Relaxed point defects in Ba3Mo2O9 (R-3c)

Each is one defect in a periodic cell, named by the atoms that it adds and removes. Nearby atoms may have rearranged, and its site needn't be the most stable one. Unless it was free, the lattice is the bulk crystal's, which may come from another functional.

K in place of one Ba atom (Ba11KMo8O36, charge +1), loosely relaxed in r2SCAN:
56
Lattice="-5.0657 -8.774 0 -10.1313 0 0 0 -5.8493 -9.2916" pbc="T T T"
Mo -5.021 -8.769 -8.954
O -10.827 -10.393 -8.275
O -10.779 -12.955 -8.197
Ba -13.343 -11.62 -8.244
O -8.581 -11.644 -8.229
O -5.804 -10.185 -8.167
Ba -8.433 -8.805 -8.2
O -3.375 -8.723 -8.21
O -5.837 -7.368 -8.219
O -5.931 -13.252 -8.085
Ba -3.402 -5.804 -8.137
O -8.425 -5.665 -8.071
O -10.642 -7.269 -7.629
Mo -9.97 -5.651 -7.256
Mo -10.136 -11.706 -6.733
O -11.759 -11.647 -5.979
O -9.354 -10.249 -6.009
Ba -6.792 -11.591 -5.86
K -6.592 -5.816 -5.941
O -4.183 -4.259 -5.937
Ba -11.903 -8.854 -5.773
O -9.582 -4.521 -5.782
O -6.728 -8.81 -5.696
O -4.239 -7.381 -5.669
O -1.628 -5.861 -5.694
O -4.297 -10.155 -5.638
O -9.209 -7.035 -5.529
Mo -5.134 -8.725 -4.905
Mo -10.543 -5.833 -4.352
O -8.643 -6.356 -4.311
O -11.104 -7.247 -3.48
O -10.995 -4.401 -3.459
Ba -8.491 -2.875 -3.523
O -10.994 -10.287 -3.408
O -5.832 -10.098 -3.405
Ba -8.361 -8.867 -3.389
O -13.732 -8.816 -3.404
O -5.832 -7.542 -3.419
Ba -3.66 -5.884 -3.424
O -3.52 -2.974 -3.4
O -5.983 -4.333 -3.326
Mo -5.137 -2.914 -2.616
Mo -5.041 -8.847 -1.945
O -9.214 -4.486 -1.268
O -6.663 -8.86 -1.155
O -4.277 -7.393 -1.195
O -9.265 -7.263 -1.159
Ba -1.756 -2.94 -1.199
O -4.322 -1.65 -1.177
O -9.285 -1.457 -1.152
Ba -11.778 -8.794 -1.141
O -11.695 -5.853 -1.14
O -4.31 -4.226 -1.128
O -6.534 -2.924 -1.112
Ba -6.659 -5.832 -1.043
Mo -10.054 -5.821 -0.405

K in place of one Ba atom (Ba11KMo8O36, atomic moments summing to 0.8 μB), loosely relaxed in r2SCAN:
56
Lattice="-5.0657 -8.774 0 -10.1313 0 0 0 -5.8493 -9.2916" pbc="T T T"
Mo -5.053 -8.804 -8.974
O -8.614 -11.668 -8.161
Ba -13.361 -11.639 -8.195
O -10.853 -10.403 -8.202
O -5.829 -10.214 -8.182
O -3.404 -8.748 -8.233
O -5.841 -7.384 -8.235
O -5.967 -13.252 -8.118
O -10.819 -12.964 -8.136
Ba -8.459 -8.803 -8.143
Ba -3.412 -5.838 -8.088
O -8.483 -5.737 -8.137
O -10.777 -7.284 -7.757
Mo -10.023 -5.677 -7.286
Mo -10.148 -11.737 -6.676
O -9.348 -10.286 -5.955
O -11.769 -11.655 -5.918
O -9.478 -4.528 -5.881
O -4.209 -4.304 -5.883
Ba -6.776 -11.666 -5.813
Ba -11.898 -8.836 -5.775
O -9.413 -7.134 -5.802
K -6.728 -5.826 -5.84
O -4.293 -10.174 -5.656
O -6.729 -8.81 -5.742
O -4.221 -7.398 -5.707
O -1.522 -5.818 -5.72
Mo -5.134 -8.736 -4.943
Mo -10.361 -5.861 -4.311
O -8.617 -5.991 -3.821
O -5.834 -10.08 -3.451
O -5.811 -7.525 -3.485
O -11.081 -7.264 -3.501
Ba -3.569 -5.882 -3.478
O -10.93 -4.398 -3.488
Ba -8.46 -2.951 -3.524
O -10.96 -10.267 -3.419
O -13.726 -8.82 -3.431
Ba -8.364 -8.736 -3.444
O -3.458 -2.946 -3.423
O -5.907 -4.305 -3.329
Mo -5.069 -2.876 -2.631
Mo -5.023 -8.843 -1.989
O -6.662 -8.829 -1.231
O -4.273 -7.383 -1.241
O -9.228 -4.465 -1.161
Ba -1.749 -2.931 -1.197
O -4.307 -1.642 -1.198
O -9.3 -1.46 -1.182
Ba -11.767 -8.798 -1.149
O -9.288 -7.27 -1.078
O -11.703 -5.847 -1.096
Ba -6.689 -5.835 -1.123
O -4.298 -4.218 -1.143
O -6.523 -2.92 -1.13
Mo -10.068 -5.82 -0.34

K in place of one Ba atom (Ba23KMo16O72, charge -1), loosely relaxed in r2SCAN:
112
Lattice="0 11.6987 4.6458 10.1313 -5.8493 4.6458 10.1313 5.8493 -4.6458" pbc="T T T"
O 9.311 4.435 -3.396
O 11.72 5.852 -3.439
O 9.285 7.243 -3.415
Mo 10.128 5.855 -2.634
Ba 8.455 2.971 -1.162
O 10.816 4.553 -1.16
O 8.593 5.839 -1.16
K 13.445 5.846 -1.163
O 10.808 7.141 -1.181
Ba 8.459 8.713 -1.171
O 5.864 1.506 -1.065
O 16.002 1.522 -1.058
O 3.434 2.912 -1.061
O 13.564 2.87 -1.11
O 5.869 4.333 -1.092
O 16.04 4.309 -1.108
O 10.943 10.288 -1.086
O 8.508 11.704 -1.08
O 10.947 13.106 -1.079
Mo 5.07 2.933 -0.306
Mo 15.171 2.952 -0.335
Mo 10.134 11.697 -0.319
Mo 10.109 5.836 0.303
Ba 11.883 2.953 1.121
O 14.454 4.178 1.136
O 9.296 4.434 1.089
Ba 6.728 5.788 1.148
O 11.712 5.849 1.09
Ba 16.823 5.809 1.126
O 9.299 7.254 1.07
Ba 11.811 8.773 1.115
O 9.319 -1.415 1.246
Ba 6.69 0.034 1.192
O 11.75 -0.003 1.237
Ba 16.864 0.051 1.17
O 9.307 1.402 1.238
O 14.449 1.622 1.164
O 4.332 1.658 1.182
Ba 1.75 2.89 1.195
O 6.55 2.925 1.152
O 16.678 2.923 1.164
O 4.313 4.212 1.154
O 4.247 7.361 1.222
O 6.684 8.779 1.222
O 4.239 10.18 1.227
O 9.389 10.408 1.152
Ba 6.806 11.694 1.156
O 11.615 11.694 1.156
O 9.387 12.98 1.158
Ba 11.814 14.605 1.188
O 14.405 7.373 1.289
O 16.834 8.788 1.266
O 14.385 10.184 1.264
Mo 10.125 0 2.002
Mo 5.057 8.773 1.983
Mo 15.209 8.783 2.031
Mo 15.193 2.903 2.623
Mo 10.135 11.688 2.63
Mo 5.04 2.886 2.652
O 5.917 1.534 3.425
O 16.002 1.506 3.408
O 13.56 2.922 3.382
O 3.433 2.959 3.427
O 5.863 4.321 3.376
O 15.988 4.331 3.379
O 10.951 10.28 3.387
O 8.509 11.678 3.391
O 10.938 13.101 3.397
Ba 8.455 -2.899 3.495
O 10.867 -1.292 3.481
O 8.639 -0.009 3.478
Ba 13.448 -0.005 3.477
O 10.864 1.279 3.476
Ba 8.453 2.883 3.462
Ba 3.406 5.881 3.467
Ba 13.538 5.885 3.476
O 5.811 7.476 3.452
O 15.95 7.489 3.51
O 3.582 8.758 3.457
Ba 8.398 8.768 3.458
O 13.716 8.773 3.505
Ba 18.527 8.769 3.504
O 5.813 10.046 3.456
O 15.94 10.061 3.511
Ba 3.406 11.651 3.485
Ba 13.54 11.656 3.496
O 10.942 4.437 3.566
O 8.503 5.851 3.57
O 10.949 7.254 3.567
Mo 10.132 5.848 4.325
Mo 5.074 8.75 4.933
Mo 10.124 -0.013 4.955
Mo 15.192 8.762 4.98
O 9.308 -1.416 5.718
O 11.75 -0.008 5.718
O 9.318 1.402 5.711
O 4.258 7.345 5.7
O 14.373 7.355 5.737
O 6.701 8.752 5.698
O 16.818 8.761 5.742
O 4.264 10.156 5.675
O 14.377 10.172 5.739
Ba 11.788 2.957 5.799
O 9.392 4.56 5.798
Ba 6.806 5.842 5.803
O 11.616 5.846 5.801
O 9.389 7.129 5.804
Ba 11.787 8.73 5.806
Mo 10.131 5.842 7.277
O 10.949 4.436 8.035
O 8.503 5.835 8.035
O 10.939 7.253 8.038
